Relaxed crystal structures

Li2TaO3 (Immm), relaxed in r2SCAN+rVV10:
{"group": "Immm", "cell": {"a": 2.854, "b": 3.996, "c": 9.485}, "sites": [["Li", "4i", 0, 0, 0.3107], ["Ta", "2a", 0, 0, 0], ["O", "2d", 0.5, 0, 0.5], ["O", "4j", 0.5, 0, 0.1615]]}

LiMgTaO3 (Imm2), relaxed in r2SCAN+rVV10:
{"group": "Imm2", "cell": {"a": 2.84, "b": 4.146, "c": 9.591}, "sites": [["Li", "2a", 0, 0, 0.32], ["Mg", "2a", 0, 0, 0.6742], ["Ta", "2a", 0, 0, -0.004], ["O", "2b", 0, 0.5, 0.0066], ["O", "2b", 0, 0.5, 0.6689], ["O", "2b", 0, 0.5, 0.3229]]}

LiMgTaO3 (Cm), relaxed in r2SCAN+rVV10:
{"group": "Cm", "cell": {"a": 9.88, "b": 4.16, "c": 5.787, "beta": 107.08}, "sites": [["Ta", "2a", 0.996, 0, 0.018], ["Ta", "2a", 0.9961, 0, 0.4621], ["Li", "2a", 0.3166, 0, 0.1445], ["Li", "2a", 0.3292, 0, 0.6575], ["Mg", "2a", 0.6761, 0, 0.3347], ["Mg", "2a", 0.6697, 0, 0.8232], ["O", "2a", 0.0059, 0.5, -0.0036], ["O", "2a", 0.0087, 0.5, 0.4952], ["O", "2a", 0.678, 0.5, 0.3329], ["O", "2a", 0.6559, 0.5, 0.8196], ["O", "2a", 0.3167, 0.5, 0.1474], ["O", "2a", 0.3329, 0.5, 0.6607]]}

LiTaO2 (R-3m), relaxed in r2SCAN+rVV10:
{"group": "R-3m", "cell": {"a": 2.84, "c": 16.035}, "sites": [["Ta", "3a", 0, 0, 0], ["Li", "3b", 0, 0, 0.5], ["O", "6c", 0, 0, 0.2458]]}

In3Ta2O6 (P63/mcm), relaxed in r2SCAN+rVV10:
{"group": "P6_3/mcm", "cell": {"a": 5.374, "c": 14.062}, "sites": [["Ta", "4d", "1/3", "2/3", 0], ["O", "12k", 0.4055, 0, 0.0806], ["In", "6g", 0.3378, 0, 0.25]]}

Ga2TaO3 (P-31m), relaxed in r2SCAN+rVV10:
{"group": "P-31m", "cell": {"a": 5.44, "c": 6.86}, "sites": [["Ta", "2c", "1/3", "2/3", 0], ["O", "6k", 0.4489, 0, 0.1734], ["Ga", "3g", 0.5, 0, 0.5], ["Ga", "1b", 0, 0, 0.5]]}

Sn3Ta2O6 (P63/mcm), relaxed in r2SCAN+rVV10:
{"group": "P6_3/mcm", "cell": {"a": 5.466, "c": 14.125}, "sites": [["Ta", "4d", "1/3", "2/3", 0], ["O", "12k", 0.4164, 0, 0.0806], ["Sn", "6g", 0.3417, 0, 0.25]]}

LiIn3Ta2O6 (P63/mcm), relaxed in r2SCAN+rVV10:
{"group": "P6_3/mcm", "cell": {"a": 5.378, "c": 14.385}, "sites": [["Li", "2b", 0, 0, 0], ["Ta", "4d", "1/3", "2/3", 0], ["O", "12k", 0.3607, 0, 0.0711], ["In", "6g", 0.3337, 0, 0.25]]}

In3Ta2O6 (C2/m), relaxed in r2SCAN+rVV10:
{"group": "C2/m", "cell": {"a": 5.389, "b": 9.28, "c": 7.276, "beta": 104.75}, "sites": [["Ta", "4g", 0, 0.333, 0], ["O", "4i", 0.4635, 0, 0.1619], ["O", "8j", 0.8527, 0.2024, 0.1609], ["In", "2d", 0, 0.5, 0.5], ["In", "4h", 0, 0.1679, 0.5]]}

Tl3Ta2O6 (P63/mcm), relaxed in r2SCAN+rVV10:
{"group": "P6_3/mcm", "cell": {"a": 5.466, "c": 14.559}, "sites": [["Ta", "4d", "1/3", "2/3", 0], ["O", "12k", 0.424, 0, 0.0787], ["Tl", "6g", 0.333, 0, 0.25]]}

In2SnTa2O6 (C2/m), relaxed in r2SCAN+rVV10:
{"group": "C2/m", "cell": {"a": 5.464, "b": 9.296, "c": 7.257, "beta": 103.95}, "sites": [["Ta", "4g", 0, 0.3312, 0], ["O", "4i", 0.4707, 0, 0.1643], ["O", "8j", 0.8483, 0.2034, 0.1592], ["Sn", "2d", 0, 0.5, 0.5], ["In", "4h", 0, 0.1666, 0.5]]}

In2SnTa2O6 (C2/m), relaxed in HSE06:
{"group": "C2/m", "cell": {"a": 5.431, "b": 9.458, "c": 7.311, "beta": 103.77}, "sites": [["Ta", "4g", 0, 0.3328, 0], ["O", "4i", 0.4742, 0, 0.1624], ["O", "8j", 0.8448, 0.2084, 0.1587], ["Sn", "2d", 0, 0.5, 0.5], ["In", "4h", 0, 0.1693, 0.5]]}

In2SnTa2O6 (R-3), relaxed in r2SCAN+rVV10:
{"group": "R-3", "cell": {"a": 5.258, "c": 22.018}, "sites": [["Ta", "6c", 0, 0, 0.3262], ["O", "18f", 0.3723, -0.008, 0.0502], ["In", "6c", 0, 0, 0.1246], ["Sn", "3b", 0, 0, 0.5]]}

In2SnTa2O6 (Cmcm), relaxed in r2SCAN+rVV10:
{"group": "Cmcm", "cell": {"a": 9.349, "b": 5.441, "c": 14.097}, "sites": [["Ta", "8e", 0.3317, 0, 0], ["O", "8f", 0, 0.4165, 0.0815], ["O", "16h", 0.2048, 0.7961, 0.08], ["Sn", "4c", 0, 0.367, 0.25], ["In", "8g", 0.1677, 0.8528, 0.25]]}
